Relaxed point defects in Sn2GeO6 (P21/c)

Each is one defect in a periodic cell, named by the atoms that it adds and removes. Nearby atoms may have rearranged, and its site needn't be the most stable one. Unless it was free, the lattice is the bulk crystal's, which may come from another functional.

O in place of one Sn atom (Ge16O97Sn31, charge -4), loosely relaxed in r2SCAN+rVV10:
144
Lattice="0 -9.1586 0 -12.8816 0 0.0089 -2.6857 0 -13.336" pbc="T T T"
Sn -10.698 -0.022 -13.326
O -3.487 -8.124 -13.025
O -3.502 -3.559 -13.029
O -12.192 -5.867 -12.941
O -12.199 -1.308 -12.934
Ge -4.894 -6.877 -12.581
Ge -4.899 -2.295 -12.586
O -13.61 -7.836 -12.464
O -9.147 -5.683 -12.473
O -13.616 -3.267 -12.458
O -9.162 -1.118 -12.486
O -6.271 -5.609 -12.104
O -6.292 -1.044 -12.123
Sn -15.052 -4.604 -11.886
Sn -15.051 -0.017 -11.885
O -10.701 -3.337 -11.766
O -10.715 -7.92 -11.735
O -7.916 -8.053 -11.559
O -3.656 -5.936 -11.47
O -7.896 -3.468 -11.545
O -3.643 -1.372 -11.482
Sn -12.398 -6.869 -11.136
Sn -12.395 -2.31 -11.125
Ge -9.268 -2.294 -11.051
Ge -9.266 -6.876 -11.043
O -5.172 -7.799 -10.933
O -5.169 -3.233 -10.944
O -13.855 -5.616 -10.575
O -13.832 -1.017 -10.597
O -10.8 -5.828 -10.398
Sn -6.6 -4.583 -10.368
O -10.8 -1.253 -10.399
Sn -6.626 -0.004 -10.398
O -2.364 -8.206 -10.099
O -2.36 -3.647 -10.088
O -8.09 -5.918 -9.903
O -8.114 -1.351 -9.902
Sn -3.839 -2.303 -9.658
O -12.563 -8.125 -9.571
Sn -3.851 -6.865 -9.638
O -12.566 -3.573 -9.566
O -9.511 -7.872 -9.389
O -9.533 -3.326 -9.409
O -5.284 -0.961 -9.177
O -5.28 -5.511 -9.097
Ge -14.113 -4.63 -8.89
Ge -14.083 -0.021 -8.927
Sn -10.955 -9.151 -8.827
Sn -10.968 -4.608 -8.808
O -6.816 -8.268 -8.592
O -6.823 -3.675 -8.555
O -2.538 -1.212 -8.49
O -2.568 -5.818 -8.426
O -12.658 -5.65 -8.189
O -12.635 -1.07 -8.237
Sn -8.248 -6.91 -8.088
Sn -8.334 -2.362 -8.089
O -4.24 -7.927 -7.943
O -4.182 -3.331 -7.939
O -14.229 -8.023 -7.486
O -9.678 -5.521 -7.525
O -14.21 -3.424 -7.472
O -9.716 -0.944 -7.521
Ge -5.517 -0.142 -7.497
Ge -5.545 -4.567 -7.449
O -6.949 -1.359 -7.072
O -11.189 -8.163 -7.023
O -6.904 -5.849 -6.979
O -11.143 -3.583 -7.023
Sn -3.046 -6.985 -6.571
Sn -12.744 -6.911 -6.585
Sn -12.677 -2.318 -6.63
Sn -2.924 -2.226 -6.63
O -4.399 -1.004 -6.395
O -8.674 -7.84 -6.328
O -4.308 -5.436 -6.347
O -8.607 -3.319 -6.308
O -6.21 -8.579 -5.951
Ge -9.996 -9.134 -5.878
O -1.4 -5.73 -5.868
Ge -9.961 -4.586 -5.871
O -1.318 -1.158 -5.901
O -5.848 -3.631 -5.82
O -5.244 -7.558 -5.406
O -11.358 -5.848 -5.44
O -11.344 -1.281 -5.437
Sn -7.171 -6.854 -5.183
Sn -7.156 -2.175 -5.208
O -2.9 -3.536 -5.096
O -2.755 -8.044 -4.996
O -12.94 -8.009 -4.85
O -12.989 -3.405 -4.872
O -8.742 -5.553 -4.799
O -8.758 -0.932 -4.822
Sn -4.613 -4.566 -4.471
Ge -1.494 -4.585 -4.391
Ge -1.548 -0.027 -4.363
O -10.269 -8.256 -4.216
O -10.287 -3.698 -4.224
O -6.126 -5.711 -3.805
O -6.091 -1.255 -3.841
O -2.882 -1.109 -3.791
Sn -11.687 -6.894 -3.681
O -3.016 -5.609 -3.733
Sn -11.683 -2.316 -3.678
O -7.51 -7.764 -3.383
O -7.514 -3.251 -3.413
O -13.167 -5.549 -3.25
O -13.102 -0.945 -3.233
Sn -8.903 -4.625 -2.98
Sn -8.893 -0.031 -2.983
O -4.754 -3.357 -2.876
O -1.653 -8.142 -2.687
O -4.849 -7.981 -2.668
O -1.703 -3.586 -2.733
O -10.366 -5.943 -2.401
O -10.346 -1.383 -2.402
Ge -6.281 -2.247 -2.329
Sn -3.164 -2.23 -2.252
Sn -3.213 -6.971 -2.249
Ge -6.242 -6.878 -2.246
O -11.88 -7.806 -1.843
O -11.898 -3.245 -1.846
O -7.668 -5.716 -1.72
O -7.679 -1.105 -1.72
O -4.837 -5.802 -1.484
O -4.862 -1.334 -1.45
Sn -0.527 -4.598 -1.449
Sn -0.474 -0.009 -1.445
O -9.303 -8.144 -1.216
O -9.296 -3.57 -1.214
O -1.946 -5.95 -0.88
Ge -10.645 -6.871 -0.77
O -6.431 -3.433 -0.807
Ge -10.648 -2.307 -0.771
O -1.904 -1.339 -0.849
O -6.488 -7.992 -0.701
O -3.318 -3.295 -0.391
O -3.335 -7.89 -0.332
O -12.032 -5.627 -0.297
O -12.012 -1.049 -0.289
Sn -4.898 -9.104 -0.04
Sn -7.975 -4.596 -0.017
Sn -4.865 -4.508 0.004

O in place of one Sn atom (Ge16O97Sn31, charge -1, atomic moments summing to 0.9 μB), loosely relaxed in r2SCAN+rVV10:
144
Lattice="0 -9.1586 0 -12.8816 0 0.0089 -2.6857 0 -13.336" pbc="T T T"
Sn -7.597 -9.143 -13.312
Sn -7.619 -4.553 -13.316
O -12.186 -5.851 -12.971
O -3.54 -3.528 -13.026
O -12.172 -1.324 -12.989
O -3.567 -8.35 -12.881
Ge -4.946 -2.299 -12.629
O -13.626 -7.853 -12.548
Ge -4.996 -6.802 -12.485
O -9.173 -5.691 -12.514
O -13.571 -3.313 -12.484
O -9.172 -1.123 -12.521
O -6.3 -5.545 -12.08
O -6.315 -1.045 -12.112
O -2.905 -9.135 -11.912
Sn -15.044 -4.586 -11.893
O -10.704 -7.919 -11.784
O -10.736 -3.313 -11.748
O -7.914 -8.036 -11.552
O -7.904 -3.443 -11.554
O -3.684 -5.925 -11.477
O -3.779 -1.142 -11.505
Sn -12.49 -6.944 -11.199
Ge -9.317 -2.289 -11.053
Sn -12.497 -2.199 -11.136
Ge -9.31 -6.867 -11.049
O -5.223 -7.761 -10.893
O -5.124 -3.114 -10.935
O -13.854 -5.574 -10.575
O -13.961 -1.069 -10.501
Sn -6.632 -9.147 -10.357
O -10.842 -5.863 -10.427
O -10.806 -1.238 -10.406
Sn -6.615 -4.502 -10.343
O -2.4 -3.616 -10.099
O -2.282 -8.043 -9.984
O -8.1 -5.88 -9.924
O -8.113 -1.324 -9.915
O -12.537 -8.11 -9.559
Sn -3.849 -6.845 -9.642
O -12.57 -3.524 -9.567
Sn -3.785 -2.211 -9.632
O -9.489 -7.879 -9.403
O -9.5 -3.307 -9.404
O -5.282 -5.472 -9.101
O -5.282 -0.914 -9.093
Ge -14.07 -0.029 -9.011
Ge -14.073 -4.578 -8.94
Sn -10.97 -4.582 -8.879
Sn -10.951 -9.144 -8.838
O -6.81 -8.222 -8.534
O -6.79 -3.609 -8.529
O -2.575 -5.728 -8.427
O -2.595 -1.134 -8.389
O -12.655 -5.608 -8.192
O -12.625 -1.019 -8.173
Sn -8.28 -6.858 -8.121
Sn -8.301 -2.291 -8.109
O -4.215 -7.888 -7.891
O -4.185 -3.304 -7.906
O -14.185 -8.008 -7.46
O -9.73 -5.538 -7.534
O -14.205 -3.404 -7.47
O -9.716 -0.949 -7.517
Ge -5.542 -4.575 -7.443
Ge -5.568 -0.003 -7.44
O -11.133 -8.142 -7.019
O -6.928 -5.823 -6.978
O -11.144 -3.58 -7.04
O -6.938 -1.255 -6.975
Sn -2.882 -6.873 -6.69
Sn -2.897 -2.274 -6.664
Sn -12.665 -6.892 -6.634
Sn -12.662 -2.305 -6.641
O -8.606 -7.902 -6.371
O -8.604 -3.34 -6.372
O -4.394 -5.584 -6.298
O -4.416 -0.997 -6.287
Ge -9.987 -9.15 -5.892
Ge -9.993 -4.586 -5.907
O -5.836 -8.2 -5.806
O -1.368 -5.747 -5.845
O -5.819 -3.625 -5.808
O -1.366 -1.169 -5.83
O -11.373 -5.837 -5.416
O -11.359 -1.258 -5.428
Sn -7.268 -6.864 -5.226
Sn -7.265 -2.297 -5.227
O -2.902 -8.112 -5.08
O -2.912 -3.549 -5.091
O -12.997 -7.982 -4.857
O -12.993 -3.418 -4.883
O -8.752 -5.533 -4.803
O -8.74 -0.938 -4.813
Sn -4.61 -9.156 -4.478
Sn -4.6 -4.603 -4.479
Ge -1.477 -4.588 -4.382
Ge -1.472 -0.005 -4.357
O -10.262 -8.228 -4.256
O -10.246 -3.664 -4.277
O -6.045 -5.874 -3.925
O -6.051 -1.289 -3.933
O -3.012 -1.058 -3.766
Sn -11.699 -6.891 -3.667
O -2.998 -5.639 -3.721
Sn -11.678 -2.332 -3.7
O -7.442 -7.843 -3.424
O -7.464 -3.265 -3.427
O -13.183 -1.017 -3.257
O -13.214 -5.576 -3.232
Sn -8.955 -4.615 -2.972
Sn -8.943 -0.025 -2.986
O -4.752 -7.926 -2.886
O -4.782 -3.351 -2.907
O -1.684 -8.226 -2.661
O -1.719 -3.586 -2.725
O -10.383 -5.964 -2.396
O -10.364 -1.383 -2.447
Ge -6.286 -6.859 -2.269
Ge -6.303 -2.285 -2.283
Sn -3.125 -6.913 -2.157
Sn -3.177 -2.301 -2.203
O -11.923 -7.815 -1.851
O -11.838 -3.343 -1.937
O -7.636 -5.672 -1.778
O -7.644 -1.102 -1.792
O -4.865 -1.257 -1.552
O -4.837 -5.847 -1.531
Sn -0.487 -4.579 -1.442
Sn -0.365 -0.123 -1.414
O -9.255 -8.119 -1.277
O -9.267 -3.532 -1.263
O -1.973 -1.324 -0.873
O -6.414 -8.024 -0.808
O -1.879 -5.989 -0.808
O -6.432 -3.434 -0.804
Ge -10.666 -2.312 -0.779
Ge -10.668 -6.903 -0.732
O -3.389 -3.319 -0.392
O -12.063 -1.256 -0.36
O -3.36 -7.864 -0.308
O -12.062 -5.62 -0.292
Sn -8.033 -4.565 0.006
Sn -8.026 -0.014 -0.024

O in place of one Sn atom (Ge16O97Sn31, charge -3, atomic moments summing to 0.9 μB), loosely relaxed in r2SCAN+rVV10:
144
Lattice="0 -9.1586 0 -12.8816 0 0.0089 -2.6857 0 -13.336" pbc="T T T"
O -3.498 -8.125 -13.022
O -12.185 -5.87 -12.95
O -3.506 -3.559 -13.03
O -12.206 -1.302 -12.933
Ge -4.904 -6.876 -12.583
Ge -4.899 -2.299 -12.585
O -13.615 -7.834 -12.462
O -9.143 -5.694 -12.481
O -13.624 -3.262 -12.457
O -9.159 -1.126 -12.483
O -6.276 -5.607 -12.1
O -6.29 -1.046 -12.115
Sn -15.055 -4.605 -11.886
Sn -15.056 -0.016 -11.88
O -10.701 -3.343 -11.766
O -10.711 -7.921 -11.741
O -7.913 -8.058 -11.549
O -3.664 -5.933 -11.471
O -7.898 -3.471 -11.541
O -3.649 -1.371 -11.474
Sn -12.395 -6.868 -11.14
Sn -12.393 -2.31 -11.129
Ge -9.266 -6.881 -11.046
Ge -9.27 -2.302 -11.044
O -5.178 -7.799 -10.933
O -5.167 -3.234 -10.936
O -13.848 -5.609 -10.577
O -13.839 -1.025 -10.594
O -10.791 -5.834 -10.396
Sn -6.602 -4.574 -10.361
O -10.796 -1.26 -10.397
Sn -6.618 -0.001 -10.389
O -2.361 -8.201 -10.099
O -2.361 -3.648 -10.088
O -8.089 -5.915 -9.901
O -8.106 -1.343 -9.898
Sn -3.857 -6.863 -9.652
Sn -3.836 -2.306 -9.65
O -12.555 -8.131 -9.583
O -12.56 -3.568 -9.565
O -9.498 -7.879 -9.385
O -9.515 -3.32 -9.394
O -5.299 -0.978 -9.166
O -5.295 -5.518 -9.084
Ge -14.099 -4.619 -8.896
Ge -14.077 -0.027 -8.937
Sn -10.953 -9.153 -8.83
Sn -10.959 -4.601 -8.815
O -6.795 -8.259 -8.562
O -6.818 -3.664 -8.532
O -2.549 -1.201 -8.478
O -2.567 -5.808 -8.438
O -12.65 -5.645 -8.19
O -12.634 -1.063 -8.232
Sn -8.251 -6.896 -8.094
Sn -8.307 -2.325 -8.084
O -4.214 -7.928 -7.955
O -4.178 -3.338 -7.921
O -14.192 -8.016 -7.501
O -9.692 -5.529 -7.51
O -14.219 -3.418 -7.48
O -9.731 -0.961 -7.516
Ge -5.512 -0.127 -7.513
Ge -5.548 -4.577 -7.442
O -11.161 -8.157 -7.022
O -11.154 -3.575 -7.026
O -6.97 -1.261 -7.003
O -6.924 -5.862 -6.936
Sn -2.953 -6.962 -6.635
Sn -12.71 -6.908 -6.582
Sn -12.695 -2.317 -6.636
Sn -2.945 -2.205 -6.62
O -4.443 -0.99 -6.389
O -8.622 -7.909 -6.349
O -4.37 -5.535 -6.34
O -8.603 -3.317 -6.318
O -6.014 -8.281 -5.894
O -1.376 -5.722 -5.878
Ge -9.998 -4.555 -5.875
O -1.331 -1.16 -5.904
Ge -10.013 -0.006 -5.872
O -5.84 -3.633 -5.825
O -4.87 -7.718 -5.378
O -11.368 -5.829 -5.429
O -11.37 -1.276 -5.434
Sn -7.188 -2.218 -5.187
Sn -7.342 -6.834 -5.15
O -2.917 -3.563 -5.128
O -2.696 -8.027 -5.034
O -12.928 -8.015 -4.854
O -13.003 -3.402 -4.873
O -8.811 -5.523 -4.778
O -8.781 -0.953 -4.808
Sn -4.618 -4.585 -4.477
Ge -1.5 -4.587 -4.392
Ge -1.543 -0.038 -4.356
O -10.251 -8.237 -4.231
O -10.295 -3.663 -4.228
O -6.099 -5.824 -3.911
O -6.125 -1.251 -3.854
O -2.888 -1.115 -3.809
Sn -11.697 -6.898 -3.679
O -3.017 -5.619 -3.746
Sn -11.71 -2.311 -3.675
O -7.522 -7.793 -3.375
O -7.504 -3.293 -3.41
O -13.176 -5.55 -3.248
O -13.117 -0.943 -3.228
Sn -8.949 -4.596 -2.95
Sn -8.918 -0.049 -2.969
O -4.766 -3.355 -2.901
O -1.667 -8.142 -2.686
O -4.847 -7.969 -2.711
O -1.715 -3.588 -2.737
O -10.379 -5.946 -2.398
O -10.37 -1.385 -2.396
Ge -6.286 -2.243 -2.337
Sn -3.171 -2.231 -2.258
Sn -3.219 -6.963 -2.243
Ge -6.241 -6.898 -2.25
O -11.881 -7.815 -1.843
O -7.654 -5.708 -1.756
O -11.902 -3.249 -1.846
O -7.693 -1.12 -1.719
O -4.852 -5.787 -1.514
O -4.868 -1.321 -1.475
Sn -0.53 -4.597 -1.449
Sn -0.49 -0.005 -1.439
O -9.304 -8.144 -1.215
O -9.301 -3.562 -1.2
O -1.955 -5.945 -0.879
Ge -10.652 -6.876 -0.765
O -6.426 -3.432 -0.811
Ge -10.665 -2.302 -0.76
O -1.916 -1.342 -0.848
O -6.478 -8.008 -0.712
O -3.329 -3.291 -0.391
O -3.356 -7.883 -0.332
O -12.038 -5.629 -0.295
O -12.027 -1.048 -0.285
Sn -4.898 -9.123 -0.023
Sn -7.964 -4.602 -0.024
Sn -4.869 -4.518 0.003
Sn -8.007 -0.027 0.006

O in place of one Sn atom (Ge16O97Sn31, charge +1, atomic moments summing to 0.8 μB), loosely relaxed in r2SCAN+rVV10:
144
Lattice="0 -9.1586 0 -12.8816 0 0.0089 -2.6857 0 -13.336" pbc="T T T"
Sn -7.569 -9.146 -13.289
Sn -10.698 -4.609 -13.321
Sn -7.549 -4.608 -13.265
O -3.523 -8.128 -13.041
O -12.209 -5.871 -12.958
O -3.53 -3.542 -13.023
O -12.189 -1.288 -12.965
Ge -4.885 -6.885 -12.559
Ge -4.899 -2.301 -12.55
O -13.626 -7.834 -12.473
O -9.161 -5.726 -12.519
O -13.621 -3.248 -12.47
O -9.154 -1.144 -12.545
O -6.259 -5.632 -12.07
O -6.281 -1.046 -12.098
Sn -15.064 -4.58 -11.869
Sn -15.069 -0.007 -11.875
O -10.704 -7.905 -11.78
O -10.709 -3.326 -11.774
O -7.911 -8.059 -11.545
O -3.657 -5.933 -11.463
O -7.903 -3.487 -11.536
O -3.673 -1.346 -11.452
Sn -12.408 -6.868 -11.139
Sn -12.404 -2.279 -11.133
Ge -9.275 -2.305 -11.059
Ge -9.277 -6.88 -11.043
O -5.166 -7.804 -10.921
O -5.184 -3.214 -10.906
O -13.858 -5.595 -10.579
O -13.87 -1.026 -10.571
Sn -6.601 -9.144 -10.366
O -10.797 -5.819 -10.428
O -10.787 -1.238 -10.428
Sn -6.602 -4.568 -10.333
O -2.368 -8.2 -10.079
O -2.387 -3.625 -10.061
O -8.103 -5.897 -9.913
O -8.099 -1.322 -9.937
O -12.562 -8.126 -9.582
Sn -3.845 -6.851 -9.637
O -12.569 -3.543 -9.575
Sn -3.863 -2.272 -9.627
O -9.515 -7.867 -9.4
O -9.512 -3.299 -9.411
O -5.267 -5.489 -9.065
O -5.306 -0.924 -9.058
Ge -14.086 -4.607 -8.92
Ge -14.081 -0.006 -8.921
Sn -10.956 -9.151 -8.845
Sn -10.96 -4.575 -8.847
O -6.833 -8.191 -8.576
O -6.807 -3.641 -8.516
O -2.566 -5.78 -8.415
O -2.593 -1.169 -8.406
O -12.643 -5.626 -8.215
O -12.644 -1.048 -8.222
Sn -8.303 -6.858 -8.104
Sn -8.298 -2.285 -8.138
O -4.189 -7.931 -7.922
O -4.212 -3.266 -7.848
Ge -5.631 -9.094 -7.475
O -14.181 -8 -7.471
O -9.732 -5.531 -7.515
O -14.18 -3.423 -7.465
O -9.728 -0.954 -7.522
Ge -5.566 -4.59 -7.425
O -11.157 -8.15 -7.03
O -6.944 -5.843 -6.959
O -11.153 -3.581 -7.029
O -6.968 -1.232 -6.997
Sn -2.843 -2.289 -6.659
Sn -12.671 -6.872 -6.626
Sn -2.92 -6.911 -6.637
Sn -12.646 -2.3 -6.636
O -8.626 -7.897 -6.359
O -8.637 -3.328 -6.394
O -4.396 -5.557 -6.301
O -4.524 -1.063 -6.214
Ge -9.998 -9.142 -5.896
O -5.82 -8.106 -5.931
O -1.368 -5.727 -5.851
Ge -9.998 -4.572 -5.888
O -1.34 -1.151 -5.873
O -5.869 -3.643 -5.786
O -11.354 -5.817 -5.413
O -11.35 -1.251 -5.421
Sn -7.315 -2.299 -5.282
Sn -7.273 -6.887 -5.203
O -2.891 -8.116 -5.083
O -2.911 -3.541 -5.086
O -12.962 -7.951 -4.864
O -12.996 -3.387 -4.867
O -8.711 -5.474 -4.782
O -8.727 -0.923 -4.791
O -4.878 -0.472 -4.847
Sn -4.607 -4.587 -4.482
Ge -1.512 -9.074 -4.43
Ge -1.47 -4.582 -4.385
O -10.263 -8.222 -4.254
O -10.254 -3.619 -4.253
O -5.862 -1.166 -4.256
O -5.992 -5.931 -3.911
O -2.874 -1.187 -3.875
Sn -11.687 -6.869 -3.676
O -3.014 -5.612 -3.731
Sn -11.715 -2.288 -3.677
O -7.495 -7.809 -3.389
O -7.403 -3.147 -3.416
O -13.207 -0.948 -3.261
O -13.194 -5.545 -3.226
Sn -8.963 -4.554 -2.967
Sn -8.969 -0.003 -2.973
O -4.856 -7.951 -2.909
O -4.809 -3.27 -2.936
O -1.765 -8.189 -2.72
O -1.728 -3.573 -2.728
O -10.374 -5.93 -2.396
O -10.379 -1.36 -2.399
Sn -3.171 -6.877 -2.188
Ge -6.326 -6.838 -2.244
Sn -3.171 -2.288 -2.168
Ge -6.288 -2.341 -2.133
O -11.898 -7.811 -1.861
O -11.893 -3.231 -1.858
O -7.654 -5.63 -1.784
O -7.596 -1.077 -1.819
O -4.871 -1.201 -1.599
O -4.863 -5.808 -1.548
Sn -0.503 -0.004 -1.455
Sn -0.503 -4.571 -1.433
O -9.278 -8.118 -1.228
O -9.258 -3.517 -1.226
O -6.395 -8.02 -0.807
Ge -10.68 -6.862 -0.76
O -1.948 -5.914 -0.848
Ge -10.672 -2.28 -0.757
O -1.95 -1.333 -0.848
O -6.399 -3.474 -0.739
O -3.386 -7.869 -0.375
O -3.397 -3.281 -0.357
O -12.049 -5.615 -0.286
O -12.049 -1.041 -0.29
Sn -7.997 -0.008 -0.014

Ge in place of one O atom (Ge17O95Sn32, charge +2), loosely relaxed in r2SCAN+rVV10:
144
Lattice="0 -9.1586 0 -12.8816 0 0.0089 -2.6857 0 -13.336" pbc="T T T"
Sn -7.581 -9.137 -13.312
Sn -7.592 -4.557 -13.286
O -3.518 -8.094 -13.001
O -3.528 -3.524 -13.03
O -12.199 -1.298 -12.967
O -12.212 -5.871 -12.949
Ge -4.914 -2.292 -12.562
O -13.618 -7.846 -12.469
Ge -4.915 -6.863 -12.55
O -9.161 -5.719 -12.532
O -13.623 -3.273 -12.484
O -9.154 -1.134 -12.532
O -6.296 -5.621 -12.098
O -6.288 -1.038 -12.11
Sn -15.062 -9.156 -11.867
Sn -15.079 -4.583 -11.885
O -10.697 -7.913 -11.788
O -10.686 -3.351 -11.778
O -7.907 -8.051 -11.558
O -7.905 -3.472 -11.537
O -3.684 -1.328 -11.481
O -3.687 -5.92 -11.45
Sn -12.374 -2.325 -11.174
Sn -12.389 -6.887 -11.149
Ge -9.27 -6.882 -11.067
Ge -9.271 -2.296 -11.06
O -5.191 -7.802 -10.933
O -5.191 -3.216 -10.93
O -13.878 -5.645 -10.609
O -13.867 -1.093 -10.633
O -10.787 -1.25 -10.45
Sn -6.617 -9.148 -10.377
O -10.788 -5.84 -10.436
Sn -6.611 -4.579 -10.361
O -2.353 -8.228 -10.061
O -2.387 -3.645 -10.078
O -8.117 -5.899 -9.916
O -8.109 -1.302 -9.924
Sn -3.878 -6.874 -9.656
Sn -3.873 -2.261 -9.689
O -12.559 -8.178 -9.609
O -12.544 -3.605 -9.62
O -9.516 -7.883 -9.415
O -9.506 -3.272 -9.395
O -5.319 -5.505 -9.056
O -5.313 -0.936 -9.074
Ge -14.041 -4.658 -9.008
Ge -14.015 -0.13 -9.04
Sn -10.918 -4.593 -8.874
Sn -10.934 -0.018 -8.86
O -6.858 -8.218 -8.554
O -6.858 -3.623 -8.554
O -2.553 -5.808 -8.454
O -2.561 -1.233 -8.46
O -12.624 -5.701 -8.259
O -12.585 -1.155 -8.3
Sn -8.321 -6.879 -8.119
Sn -8.277 -2.242 -8.121
O -4.264 -7.898 -7.961
O -4.296 -3.32 -7.957
Ge -5.606 -9.086 -7.492
O -14.061 -8.229 -7.468
O -9.736 -5.556 -7.516
O -14.147 -3.562 -7.531
O -9.714 -0.948 -7.502
Ge -5.706 -4.548 -7.445
O -11.139 -3.614 -7.051
O -11.162 -8.162 -7.038
O -6.99 -5.839 -6.955
O -6.852 -1.248 -6.934
Sn -2.89 -2.592 -6.794
Sn -12.631 -2.369 -6.693
Sn -12.613 -6.835 -6.61
Sn -3.03 -6.554 -6.629
O -8.607 -7.927 -6.363
O -8.62 -3.328 -6.401
O -4.55 -5.431 -6.294
O -4.009 -0.806 -6.257
Ge -2.37 -8.919 -6.218
O -1.438 -1.387 -6.083
Ge -10.019 -9.139 -5.882
O -1.318 -5.67 -5.853
Ge -9.975 -4.573 -5.898
O -5.774 -8.219 -5.782
O -5.864 -3.536 -5.794
O -11.345 -5.78 -5.409
O -11.429 -1.229 -5.442
Sn -7.301 -6.881 -5.211
Sn -7.363 -2.304 -5.203
O -2.949 -3.582 -5.078
O -13.028 -3.347 -4.865
O -12.892 -7.877 -4.825
O -8.758 -5.512 -4.786
O -8.804 -0.948 -4.789
Sn -4.685 -4.548 -4.427
Ge -1.47 -4.56 -4.35
O -10.254 -3.623 -4.269
Sn -4.749 -0.088 -4.345
O -10.247 -8.202 -4.248
Ge -1.381 -8.996 -4.139
O -6.092 -5.865 -3.926
O -6.156 -1.322 -3.903
O -3.039 -5.718 -3.843
Sn -11.636 -6.816 -3.651
Sn -11.69 -2.291 -3.697
O -3.072 -0.973 -3.668
O -7.435 -7.872 -3.42
O -7.474 -3.278 -3.397
O -13.187 -5.521 -3.222
O -13.189 -0.945 -3.177
Sn -8.968 -4.578 -2.965
Sn -8.973 -0.006 -2.96
O -4.74 -7.866 -2.939
O -4.803 -3.318 -2.876
O -1.783 -3.6 -2.726
O -1.691 -8.051 -2.623
O -10.379 -5.907 -2.364
O -10.405 -1.349 -2.402
Ge -6.326 -6.844 -2.262
Ge -6.344 -2.303 -2.224
Sn -3.193 -6.795 -2.128
Sn -3.196 -2.28 -2.141
O -11.887 -7.804 -1.855
O -11.914 -3.214 -1.876
O -7.683 -5.688 -1.78
O -7.691 -1.111 -1.772
O -4.895 -5.792 -1.562
O -4.911 -1.233 -1.562
Sn -0.475 -9.142 -1.361
Sn -0.502 -4.554 -1.431
O -9.282 -8.107 -1.227
O -9.291 -3.535 -1.228
O -6.411 -8.029 -0.831
O -1.955 -5.87 -0.826
O -6.436 -3.459 -0.785
Ge -10.668 -2.291 -0.765
O -1.944 -1.32 -0.849
Ge -10.672 -6.867 -0.743
O -3.381 -7.854 -0.366
O -3.391 -3.285 -0.356
O -12.062 -5.624 -0.286
O -12.04 -1.05 -0.262
Sn -8.015 -4.611 -0.013
Sn -8.003 -0.02 -0.015
